Relaxed crystal structures

RaBa2Cl6 (P-62m), relaxed in r2SCAN+rVV10:
{"group": "P-62m", "cell": {"a": 8.097, "c": 4.701}, "sites": [["Ba", "2c", "1/3", "2/3", 0], ["Ra", "1b", 0, 0, 0.5], ["Cl", "3f", 0.2608, 0, 0], ["Cl", "3g", 0.5856, 0, 0.5]]}

Sr2CaCl6 (P-62m), relaxed in r2SCAN:
{"group": "P-62m", "cell": {"a": 7.698, "c": 4.269}, "sites": [["Sr", "2c", "1/3", "2/3", 0], ["Ca", "1b", 0, 0, 0.5], ["Cl", "3f", 0.2493, 0, 0], ["Cl", "3g", 0.5919, 0, 0.5]]}

Sr2CaCl6 (P-62m), relaxed in r2SCAN+rVV10:
{"group": "P-62m", "cell": {"a": 7.657, "c": 4.232}, "sites": [["Sr", "2c", "1/3", "2/3", 0], ["Ca", "1b", 0, 0, 0.5], ["Cl", "3f", 0.2492, 0, 0], ["Cl", "3g", 0.5921, 0, 0.5]]}
